Relaxed structures: Pm-3m FeCo(110) on F-43m GaN(110)

4 cells of FeCo(110) on 3 of GaN(110), with [001] along [1-1-2]; the film is strained by −2.6% and −2.6% in the plane and +2.9% along its normal. The learned potential PET-MAD placed the film on the substrate, for up to three pairs of terminations. DFT then relaxed up to 6 Å on each side of the interface, with the rest of the substrate held and the rest of the film rigid, and the same atoms of each slab alone.

The interface (24 Co, 24 Fe, 36 Ga and 36 N atoms), relaxed in r2SCAN+rVV10:
120
Lattice="3.1795 4.4965 0 -6.359 4.4965 0 0 0 43.2" pbc="T T F"
N -3.177 3.362 6.748
N 0.003 3.362 6.748
N -3.177 7.858 6.748
Ga -1.588 2.466 6.977
Ga 1.592 2.466 6.977
Ga -1.588 6.962 6.977
Ga 0.002 0.015 8.306
Ga -3.177 4.512 8.306
Ga 0.002 4.512 8.306
N -4.768 5.612 8.346
N -1.588 5.612 8.346
N 1.591 5.612 8.346
N -3.179 3.382 9.931
N 0.001 3.382 9.931
N -3.179 7.878 9.931
Ga -1.589 2.258 9.958
Ga 1.591 2.258 9.958
Ga -1.589 6.754 9.958
Ga 0 0 11.524
N -1.59 1.124 11.524
Ga -3.179 4.497 11.524
Ga 0 4.497 11.524
N -4.769 5.621 11.524
N -1.59 5.621 11.524
Ga -1.59 2.248 13.114
Ga 1.59 2.248 13.114
N -3.179 3.372 13.114
N 0 3.372 13.114
Ga -1.59 6.745 13.114
N -3.179 7.869 13.114
Ga 0 0 14.704
N -1.59 1.124 14.704
Ga -3.179 4.497 14.704
Ga 0 4.497 14.704
N -4.769 5.621 14.704
N -1.59 5.621 14.704
Ga -1.59 2.248 16.293
Ga 1.59 2.248 16.293
N -3.179 3.372 16.293
N 0 3.372 16.293
Ga -1.59 6.745 16.293
N -3.179 7.869 16.293
Ga 0 0 17.883
N -1.59 1.124 17.883
Ga -3.179 4.497 17.883
Ga 0 4.497 17.883
N -4.769 5.621 17.883
N -1.59 5.621 17.883
Ga -1.589 2.246 19.483
N -3.176 3.372 19.471
N 0.003 3.366 19.468
Ga -4.766 6.743 19.472
Ga -1.588 6.752 19.456
N -3.181 7.87 19.463
Ga -0.003 0.013 21.037
N -1.58 5.618 21.023
N -1.594 1.127 21.088
Ga -3.167 4.503 21.053
Ga 0 4.494 21.051
N -4.765 5.614 21.059
N -3.166 3.368 22.647
N -0.003 3.356 22.628
Ga -1.568 6.757 22.593
N -3.175 7.835 22.584
Ga -1.583 2.232 22.719
Ga 1.58 2.246 22.657
N -1.579 5.604 24.093
Ga -3.202 4.519 24.206
Ga 0.004 4.465 24.213
N -4.812 5.667 24.247
Ga -3.128 8.87 24.176
N 1.641 5.573 24.318
Fe -0.018 1.603 26.016
Fe -1.607 6.066 25.956
Fe 1.586 3.776 26.259
Co -4.036 5.961 26.251
Co 0.799 6.073 26.269
Co -0.844 3.787 26.398
Co -2.405 8.239 26.413
Fe -3.224 3.718 26.519
Fe -1.612 2.629 28.308
Co 0.764 2.646 28.255
Fe -4.8 4.92 28.303
Co -2.399 4.923 28.34
Fe -0.025 4.917 28.277
Co 2.365 4.909 28.264
Fe -3.21 7.124 28.271
Co -0.843 7.111 28.363
Fe -0.027 1.526 30.32
Fe -3.208 3.775 30.333
Co -0.818 3.773 30.327
Fe 1.562 3.774 30.304
Co -4.006 6.027 30.335
Co 0.77 6.018 30.337
Co -2.418 8.271 30.326
Fe -1.621 6.019 30.355
Fe -1.618 2.65 32.358
Co 0.767 2.65 32.358
Fe -4.797 4.898 32.358
Co -2.412 4.898 32.358
Fe -0.028 4.898 32.358
Co 2.357 4.898 32.358
Fe -3.207 7.146 32.358
Co -0.823 7.146 32.358
Fe -0.028 1.525 34.416
Fe -3.207 3.774 34.416
Co -0.823 3.774 34.416
Fe 1.562 3.774 34.416
Co -4.002 6.022 34.416
Fe -1.618 6.022 34.416
Co 0.767 6.022 34.416
Co -2.413 8.27 34.416
Fe -1.618 2.65 36.473
Co 0.767 2.65 36.473
Fe -4.797 4.898 36.473
Co -2.412 4.898 36.473
Fe -0.028 4.898 36.473
Co 2.357 4.898 36.473
Fe -3.207 7.146 36.473
Co -0.823 7.146 36.473

The strained slab of Pm-3m FeCo(110) alone (24 Co and 24 Fe atoms), relaxed in r2SCAN+rVV10:
48
Lattice="3.1795 4.4965 0 -6.359 4.4965 0 0 0 24" pbc="T T F"
Fe -0.014 1.042 6.905
Fe -3.193 3.29 6.905
Fe 1.576 3.29 6.905
Fe -1.604 5.539 6.905
Co -0.809 3.29 7.048
Co -3.988 5.539 7.048
Co 0.781 5.539 7.048
Co -2.398 7.787 7.048
Fe -1.604 2.166 8.96
Co 0.781 2.166 8.977
Fe -4.783 4.415 8.96
Co -2.398 4.415 8.977
Fe -0.014 4.415 8.96
Co 2.371 4.415 8.977
Fe -3.193 6.663 8.96
Co -0.809 6.663 8.977
Fe -0.014 1.042 11.002
Fe -3.193 3.29 11.002
Co -0.809 3.29 11.006
Fe 1.576 3.29 11.002
Co -3.988 5.539 11.006
Fe -1.604 5.539 11.002
Co 0.781 5.539 11.006
Co -2.398 7.787 11.006
Fe -1.604 2.166 13.029
Co 0.781 2.166 13.029
Fe -4.783 4.415 13.029
Co -2.398 4.415 13.029
Fe -0.014 4.415 13.029
Co 2.371 4.415 13.029
Fe -3.193 6.663 13.029
Co -0.809 6.663 13.029
Fe -0.014 1.042 15.086
Fe -3.193 3.29 15.086
Co -0.809 3.29 15.086
Fe 1.576 3.29 15.086
Co -3.988 5.539 15.086
Fe -1.604 5.539 15.086
Co 0.781 5.539 15.086
Co -2.398 7.787 15.086
Fe -1.604 2.166 17.144
Co 0.781 2.166 17.144
Fe -4.783 4.415 17.144
Co -2.398 4.415 17.144
Fe -0.014 4.415 17.144
Co 2.371 4.415 17.144
Fe -3.193 6.663 17.144
Co -0.809 6.663 17.144
